Relaxed structures from a DFT study of an N vacancy near the interface of Si3N4 on the polar faces of Al0.25Ga0.75N

They can include metastable forms and reference structures, such as a clean host or a free molecule. Learned potentials proposed many of the starting structures, and made any amorphous part.

A periodic cell (Al40Ga110H42N291Si100, charge +1), relaxed in HSE06:
583
Lattice="11.0371 11.4701 0 -11.9201 11.4701 0 -0.3003 -0.2072 23.7841" pbc="T T T"
H -4.18 10.312 0.017
H 7.302 10.303 0.032
N 0.041 6.636 0.53
N -1.723 12.674 0.469
N 9.757 12.678 0.479
N -0.406 18.106 0.535
N -2.307 4.415 0.676
N -2.746 15.883 0.682
N 0.753 3.529 0.835
N 2.127 8.904 0.845
N -0.914 9.684 0.824
N -7.175 11.078 0.767
N 4.303 11.083 0.773
N -4.929 13.454 0.808
N 6.55 13.452 0.805
N -8.088 14.187 0.834
N 3.388 14.191 0.828
N 0.307 14.999 0.831
N -5.829 16.5 0.77
N 5.647 16.501 0.764
N 1.679 20.373 0.849
N -1.36 21.154 0.837
N -3.173 7.375 0.917
N -6.236 8.044 0.913
N 5.248 8.046 0.925
N -3.615 18.845 0.931
N 3.104 5.811 0.973
N -4.007 10.422 1.003
N 7.472 10.421 1.018
N -10.285 11.888 0.962
N 1.196 11.89 0.955
N 2.655 17.281 0.965
Ga -3.175 13.97 1.241
Ga 8.302 13.974 1.243
Ga -1.338 7.861 1.329
Al -2.226 10.971 1.313
Al 9.252 10.974 1.327
Al -0.036 13.152 1.349
Ga -1.78 19.331 1.342
Al 0.406 1.685 1.356
Ga -0.527 4.877 1.39
Ga -3.646 5.577 1.441
Ga 1.788 7.055 1.372
Al 0.84 10.193 1.419
Ga -5.382 11.744 1.416
Ga 6.097 11.746 1.424
Ga -8.557 12.365 1.433
Ga 2.921 12.37 1.432
Ga -6.233 14.665 1.399
Ga 5.244 14.665 1.394
Ga -0.969 16.347 1.396
Ga -4.085 17.045 1.45
Ga 1.342 18.524 1.374
Al 0.395 21.662 1.427
Ga 2.579 4.097 1.456
Al 4.768 6.272 1.462
Ga -4.492 8.632 1.541
Ga -7.579 9.331 1.492
Ga 3.903 9.334 1.498
Ga 2.136 15.568 1.454
Al 4.32 17.741 1.453
Ga 6.99 8.633 1.559
N -2.25 10.936 3.231
N 9.227 10.937 3.249
N 0.357 1.759 3.273
N -2.686 2.518 3.253
N -0.515 4.848 3.304
N -1.376 7.841 3.29
N 0.863 10.077 3.327
N -0.083 13.228 3.267
N -3.126 13.988 3.254
N -0.957 16.319 3.314
N -1.821 19.311 3.306
N 0.416 21.545 3.337
N 2.574 4.054 3.403
N -3.653 5.548 3.365
N 4.831 6.331 3.386
N 1.732 7.115 3.37
N -4.531 8.612 3.45
N -7.582 9.32 3.419
N 3.901 9.322 3.426
N -5.394 11.672 3.365
N 6.088 11.674 3.376
N -8.426 12.424 3.381
N 3.053 12.427 3.381
N -6.259 14.794 3.361
N 5.22 14.792 3.355
N 2.133 15.525 3.402
N -4.092 17.019 3.377
N 4.384 17.799 3.374
N 1.287 18.582 3.375
N 6.953 8.613 3.468
Ga -1.38 1.246 3.94
Ga -2.276 4.289 3.947
Al 3.04 5.83 3.912
Ga -0.93 9.646 3.925
Ga -10.234 11.919 3.91
Ga 1.247 11.917 3.909
Ga -1.82 12.709 3.932
Ga -4.922 13.479 3.915
Ga 6.557 13.485 3.923
Al 2.599 17.299 3.915
Ga -1.374 21.115 3.941
Ga 0.802 3.523 3.96
Ga -0.033 6.609 3.988
Ga -3.147 7.342 3.973
Al -6.263 8.078 4.011
Al 5.219 8.081 4.023
Al 2.14 8.854 3.994
Ga -4.025 10.433 3.962
Ga 7.453 10.434 3.979
Ga -7.134 11.141 4.029
Ga 4.345 11.146 4.033
Ga -8.019 14.224 3.982
Ga 3.462 14.226 3.985
Ga 0.363 14.989 3.959
Ga -2.718 15.756 3.955
Al -5.828 16.525 3.982
Al 5.647 16.526 3.971
Ga -0.476 18.08 3.998
Ga -3.588 18.811 3.991
Al 1.698 20.323 3.995
N 2.998 5.84 5.842
N 2.557 17.31 5.846
N -1.381 1.227 5.895
N 0.775 3.543 5.917
N -2.226 4.299 5.899
N -0.03 6.556 5.939
N -3.142 7.357 5.91
N -6.286 8.125 5.891
N 5.201 8.13 5.91
N -9.313 8.849 5.898
N 2.167 8.849 5.897
N -0.94 9.645 5.877
N -4.054 10.449 5.915
N 7.422 10.447 5.94
N -10.227 11.928 5.888
N 1.256 11.927 5.887
N -1.818 12.689 5.886
N -4.933 13.418 5.89
N 6.548 13.427 5.899
N -8.028 14.216 5.924
N 3.455 14.218 5.929
N 0.336 15.009 5.915
N -2.671 15.768 5.915
N -5.806 16.51 5.875
N 5.666 16.51 5.858
N -3.584 18.826 5.939
N -1.386 21.111 5.901
N -7.11 11.124 5.981
N 4.37 11.13 5.986
N -0.477 18.031 5.957
Ga -2.717 2.5 6.508
Ga 2.568 4.049 6.514
Al -0.495 4.8 6.519
Ga -3.604 5.556 6.493
Ga -6.704 6.316 6.511
Ga 4.766 6.317 6.503
Al 1.722 7.091 6.486
Ga -1.364 7.869 6.528
Ga -4.501 8.638 6.499
Ga 6.982 8.638 6.527
Al -7.582 9.36 6.519
Al 3.893 9.367 6.519
Ga -10.641 10.144 6.541
Ga 0.833 10.143 6.541
Ga -2.266 10.907 6.533
Ga 9.214 10.92 6.54
Al -5.372 11.673 6.522
Al 6.104 11.686 6.529
Ga -0.053 13.201 6.547
Ga -3.16 13.951 6.493
Ga -6.253 14.713 6.515
Ga 5.228 14.727 6.529
Ga 2.13 15.518 6.517
Al -0.93 16.265 6.514
Ga -4.045 17.028 6.516
Al 1.285 18.562 6.486
Ga 0.387 1.737 6.551
Ga -8.467 12.429 6.554
Ga 3.012 12.433 6.56
Ga -1.812 19.339 6.558
N -0.485 4.787 8.416
N -3.651 5.55 8.43
N 1.728 7.091 8.379
N -4.533 8.618 8.444
N -7.557 9.321 8.411
N 3.923 9.329 8.411
N -5.383 11.673 8.428
N 6.095 11.688 8.436
N -3.163 13.945 8.435
N -0.916 16.251 8.409
N 1.288 18.562 8.379
N 0.42 1.698 8.524
N -2.721 2.502 8.453
N 2.612 4.003 8.478
N -6.653 6.309 8.473
N 4.818 6.311 8.462
N -1.372 7.902 8.471
N 6.96 8.612 8.504
N -10.628 10.186 8.517
N 0.849 10.184 8.516
N -2.265 10.897 8.485
N 9.215 10.919 8.494
N -8.496 12.462 8.517
N 2.985 12.467 8.526
N -0.021 13.161 8.521
N -6.292 14.733 8.472
N 5.191 14.751 8.489
N 2.173 15.473 8.482
N -4.089 17.024 8.486
N -1.83 19.371 8.533
Ga -2.278 4.312 9.024
Al -5.37 5.03 9.048
Ga -0.038 6.598 9.022
Ga -3.164 7.354 9.012
Al -6.255 8.083 9.024
Al 5.205 8.079 9.013
Ga -2.696 15.737 8.981
Al -5.848 16.481 9.014
Ga -0.464 18.054 9.011
Ga -1.387 1.244 9.104
Ga 0.844 3.514 9.126
Ga 3.014 5.808 9.088
Ga -9.321 8.852 9.109
Ga 2.153 8.851 9.105
Ga -4.05 10.397 9.077
Ga 7.432 10.43 9.074
Ga -7.167 11.125 9.056
Ga 4.312 11.132 9.065
Ga -1.825 12.681 9.093
Ga -4.942 13.452 9.076
Ga 6.54 13.474 9.089
Al -8.028 14.216 9.091
Al 3.46 14.223 9.102
Ga 0.412 14.969 9.124
Ga 2.585 17.279 9.09
Ga -3.606 18.821 9.079
Ga -0.915 9.681 9.185
Al -10.2 11.922 9.159
Al 1.28 11.914 9.162
Ga -1.352 21.185 9.179
N -2.279 4.316 10.947
N -5.348 4.997 10.943
N -0.014 6.637 10.947
N -3.134 7.376 10.921
N -6.269 8.077 10.914
N 5.181 8.071 10.9
N -2.689 15.71 10.9
N -5.856 16.428 10.899
N -0.439 18.086 10.94
N -1.407 1.3 11.047
N 2.964 5.836 11.039
N -4.046 10.397 11.042
N 7.437 10.438 11.039
N -7.216 11.036 10.998
N 4.276 11.04 11.01
N -1.838 12.725 11.036
N -8.031 14.219 10.993
N 3.464 14.229 11.005
N 2.524 17.304 11.04
N 0.821 3.496 11.125
N -9.305 8.797 11.082
N 2.179 8.798 11.076
N -10.232 11.922 11.082
N 1.254 11.91 11.086
N -4.883 13.434 11.051
N 6.599 13.458 11.064
N 0.381 14.951 11.124
N -0.912 9.738 11.206
N -3.583 18.826 11.151
N -1.345 21.255 11.202
Ga -4.1 16.885 11.423
Ga -0.508 4.864 11.525
Ga 6.884 8.681 11.511
Ga -0.942 16.31 11.52
Al 0.358 1.711 11.643
Al -2.687 2.587 11.574
Ga -3.615 5.617 11.58
Ga -6.692 6.265 11.556
Ga 4.771 6.259 11.57
Ga -1.379 7.888 11.602
Ga -4.497 8.584 11.562
Al -7.551 9.254 11.6
Al 3.913 9.263 11.608
Ga -5.455 11.617 11.587
Ga 6.021 11.662 11.599
Al -0.083 13.156 11.641
Al -3.12 13.986 11.556
Ga -6.274 14.655 11.624
Ga 5.227 14.704 11.634
Ga -1.686 19.414 11.555
Al 1.668 7.067 11.679
Ga -2.34 10.995 11.75
Ga -8.445 12.426 11.7
Ga 3.036 12.431 11.708
Al 1.24 18.529 11.69
Ga 2.601 4.05 11.782
Ga 9.137 11.048 11.768
Ga 2.163 15.517 11.782
Ga -10.508 10.137 11.871
Ga 0.947 10.107 11.868
H 0.245 1.502 13.221
H -0.201 12.956 13.22
Si -3.587 18.724 13.196
H -8.223 12.577 13.281
H 3.278 12.578 13.287
N -3.901 17.079 13.331
N -2.521 2.957 13.377
N 6.976 8.251 13.402
N -5.825 11.477 13.42
N 5.685 11.488 13.436
N -2.943 14.354 13.357
N -1.154 16.666 13.444
N -0.676 5.207 13.451
N -3.401 5.77 13.493
N -6.476 6.096 13.452
N 5.038 6.088 13.463
N -1.49 7.814 13.495
N -4.51 8.273 13.451
N -2.007 19.255 13.456
N 1.401 7.157 13.554
N -7.444 8.674 13.552
N 4.097 8.669 13.563
N 0.883 18.643 13.556
N 2.957 4.282 13.656
N -6.347 14.591 13.724
N 5.124 14.61 13.745
N 2.484 15.757 13.659
N -9.92 9.839 13.818
N 1.614 9.825 13.812
N -2.893 11.434 13.808
N 8.612 11.492 13.794
H -0.013 4.541 13.876
Si -2.318 4.576 13.928
H -7.242 9.607 13.945
H -5.375 14.844 13.931
Si -2.776 15.974 13.884
H -0.484 16.011 13.883
Si -3.088 7.411 14.007
Si -6.001 7.606 14.042
H 4.294 9.605 13.952
H 6.089 14.882 13.958
Si -0.212 6.847 14.117
Si 5.525 7.587 14.068
Si -0.728 18.312 14.123
Si -7.363 16.107 14.218
Si 4.084 16.125 14.219
H 0.463 2.659 14.312
Si 2.417 8.334 14.317
H -0.007 14.11 14.301
Si 1.912 19.817 14.319
H -2.157 10.936 14.358
H 9.349 11.007 14.355
Si -4.524 11.167 14.482
Si 7 11.212 14.492
Si -6.299 12.807 14.455
Si 5.193 12.824 14.464
Si -3.062 13.152 14.559
Si 8.423 13.219 14.566
N 0.563 3.404 15.009
N 0.088 14.859 14.996
Si 2.181 3.921 15.128
Si -10.584 10.613 15.121
Si 0.932 10.594 15.109
N -4.645 12.841 15.136
Si 1.704 15.383 15.126
N 6.848 12.87 15.151
N -10.393 12.284 15.386
N 1.108 12.266 15.381
N -0.77 10.636 15.53
N -1.25 22.13 15.547
N -2.267 4.324 15.594
N -2.756 15.766 15.553
N -3.022 7.854 15.713
N -8.546 14.226 15.707
N 2.912 14.225 15.707
N -1.364 1.853 15.768
N 5.837 7.649 15.77
N -5.802 7.652 15.753
N -4.901 10.173 15.789
N 6.696 10.174 15.79
N 4.254 11.95 15.774
N -7.258 11.95 15.768
N -1.814 13.288 15.766
N -0.383 6.798 15.867
N -7.209 16.313 15.945
N 4.205 16.335 15.947
N -0.968 18.32 15.857
Si -0.851 3.475 16.028
N 2.902 8.035 15.994
N -8.69 8.05 16.002
Si -1.333 14.921 16.011
Si -0.091 0.821 16.149
Si -0.519 12.265 16.134
Si -8.892 12.665 16.143
Si 2.601 12.657 16.147
H -2.441 5.109 16.204
H -2.906 16.565 16.154
N 1.432 16.75 16.24
N 1.954 5.271 16.256
Si -4.454 8.584 16.293
Si 7.22 8.592 16.316
Si -1.674 7.589 16.746
Si -7.122 7.933 16.74
N 1.324 9.991 16.738
Si 4.479 7.932 16.751
N -10.198 10.03 16.754
Si -6.214 10.868 16.778
Si 5.327 10.865 16.774
Si -7.385 14.826 16.846
Si 4.061 14.846 16.847
Si -2.277 19.169 16.753
H -5.506 13.532 16.929
H 5.956 13.571 16.927
Si 0.495 5.763 17.009
Si -0.034 17.267 16.985
Si 3.451 5.417 17.055
Si 2.93 16.89 17.051
Si -0.327 10.187 17.151
Si -0.804 21.688 17.172
Si 2.568 9.145 17.435
N -7.248 9.579 17.371
N 4.304 9.575 17.368
N -0.917 15.722 17.439
N -0.406 4.23 17.469
Si -8.978 9.165 17.454
N -6.231 13.838 17.581
N 5.224 13.86 17.579
H -4.668 6.065 17.696
H -5.17 17.531 17.735
N -1.169 8.917 17.784
N -9.324 12.845 17.787
N 2.16 12.834 17.79
N -1.639 20.424 17.817
N -0.14 0.335 17.872
N -2.075 6.441 17.943
N -0.564 11.777 17.856
N -2.602 17.951 17.919
N 3.569 18.19 17.947
N 4.099 6.712 17.951
N -4.404 8.771 18.006
N 7.093 8.793 18.036
N -5.084 11.595 18.03
N 6.415 11.617 18.033
N 3.5 4.025 18.06
N 3.006 15.499 18.053
H -9.869 12.105 18.201
H 1.618 12.089 18.198
N 0.608 6.76 18.44
N 0.114 18.251 18.417
H -3.178 13.608 18.514
H 8.295 13.633 18.549
Si -3.548 6.009 18.651
Si -4.115 10.366 18.727
Si -4.037 17.47 18.673
Si 7.372 10.389 18.754
Si -9.243 14.219 18.797
Si 2.211 14.213 18.797
Si -1.418 3.911 18.907
Si -1.881 15.373 18.895
N -1.826 2.231 18.98
Si -6.021 12.756 19.011
Si 5.455 12.772 19.003
N -2.266 13.684 18.956
N -3.127 4.445 19.199
Si -0.907 6.53 19.229
N -9.391 8.856 19.186
N 2.138 8.853 19.174
N -3.583 15.908 19.197
Si -1.401 18.016 19.197
Si -1.112 0.711 19.287
N -2.504 10.681 19.34
Si -1.55 12.159 19.264
N 8.972 10.708 19.38
Si -1.372 9.307 19.478
Si -1.827 20.798 19.518
Si -4.986 8.131 19.569
Si 6.503 8.147 19.593
Si 4.285 6.292 19.679
Si 3.805 17.764 19.663
N 1.305 3.046 19.825
Si 1.612 7.28 19.784
N -6.947 11.412 19.807
N 4.534 11.429 19.804
N 0.828 14.511 19.813
Si 1.123 18.747 19.776
N -0.545 4.995 19.933
N -1.016 16.478 19.906
N -8.105 13.774 19.979
N 3.351 13.791 19.986
N -6.495 16.382 20.038
N 4.962 16.396 20.019
N 2.571 5.876 20.119
N -3.986 6.871 20.102
N -6.597 7.936 20.111
N 4.895 7.945 20.129
N 2.085 17.344 20.105
N -4.442 18.338 20.128
N -1.587 7.788 20.169
N -4.843 9.76 20.167
N 6.634 9.78 20.184
N -5.526 13.956 20.23
N 5.942 13.976 20.217
N -2.05 19.264 20.168
Si -4.384 4.074 20.291
Si -4.82 15.524 20.305
N -0.017 9.897 20.415
Si -9.768 10.073 20.431
Si 1.727 10.075 20.408
N -9.786 11.8 20.356
N 1.695 11.803 20.354
Si 1.128 4.673 20.466
Si 0.655 16.144 20.451
N -0.477 21.375 20.466
Si -6.701 9.749 20.649
Si -7.028 14.844 20.619
Si 4.44 14.859 20.61
Si 4.78 9.761 20.657
Si -8.152 12.21 20.653
Si 3.326 12.223 20.652
Si 1.131 1.615 20.907
H -0.375 10.705 20.938
Si 0.679 13.08 20.901
N -0.487 0.954 21.004
N -0.936 12.409 20.992
H -0.825 22.197 20.974
Si -2.79 7.385 21.319
H 0.152 8.232 21.341
Si -3.24 18.856 21.333
N 0.697 7.373 21.393
N 0.234 18.844 21.396
H -0.307 19.707 21.357
N -8.344 9.897 21.517
N 3.14 9.906 21.514
Si -4.222 10.097 21.765
Si 7.257 10.112 21.782
N -4.136 4.336 22.03
N -3.551 11.751 22.014
N 7.93 11.763 22.033
N -4.576 15.793 22.041
N 0.776 4.839 22.18
N -1.935 6.039 22.211
N -3.284 8.75 22.177
N 8.193 8.758 22.185
N -5.952 10.154 22.25
N 0.309 16.306 22.167
N -2.387 17.508 22.218
N 5.526 10.167 22.261
H -4.358 12.304 22.32
N -7.856 12.416 22.33
N 3.622 12.424 22.33
N -7.414 15.119 22.274
N 4.061 15.128 22.268
Si -1.667 1.267 22.384
N 1.669 2.307 22.396
N -1.371 3.045 22.386
H -6.017 6.149 22.396
H 5.463 6.145 22.401
H 7.129 12.31 22.363
Si -2.114 12.727 22.371
N 1.22 13.779 22.388
N -1.82 14.508 22.379
Si -0.168 6.248 22.488
Si -0.622 17.718 22.491
Si -2.524 4.415 22.686
Si -2.967 15.88 22.692
Si -7.43 10.833 22.802
Si 4.046 10.843 22.806
Si -6.159 16.224 22.798
Si 5.318 16.229 22.794
Si 0.369 3.36 22.895
Si -8.5 13.887 22.897
Si 2.974 13.895 22.891
Si -0.081 14.827 22.89
H 1.898 8.686 23.61
H -1.261 9.459 23.586
H 1.444 20.155 23.613
H -1.71 20.929 23.599
H -3.528 7.33 23.692
H -6.506 7.887 23.678
H 4.983 7.889 23.69
H -3.97 18.799 23.707
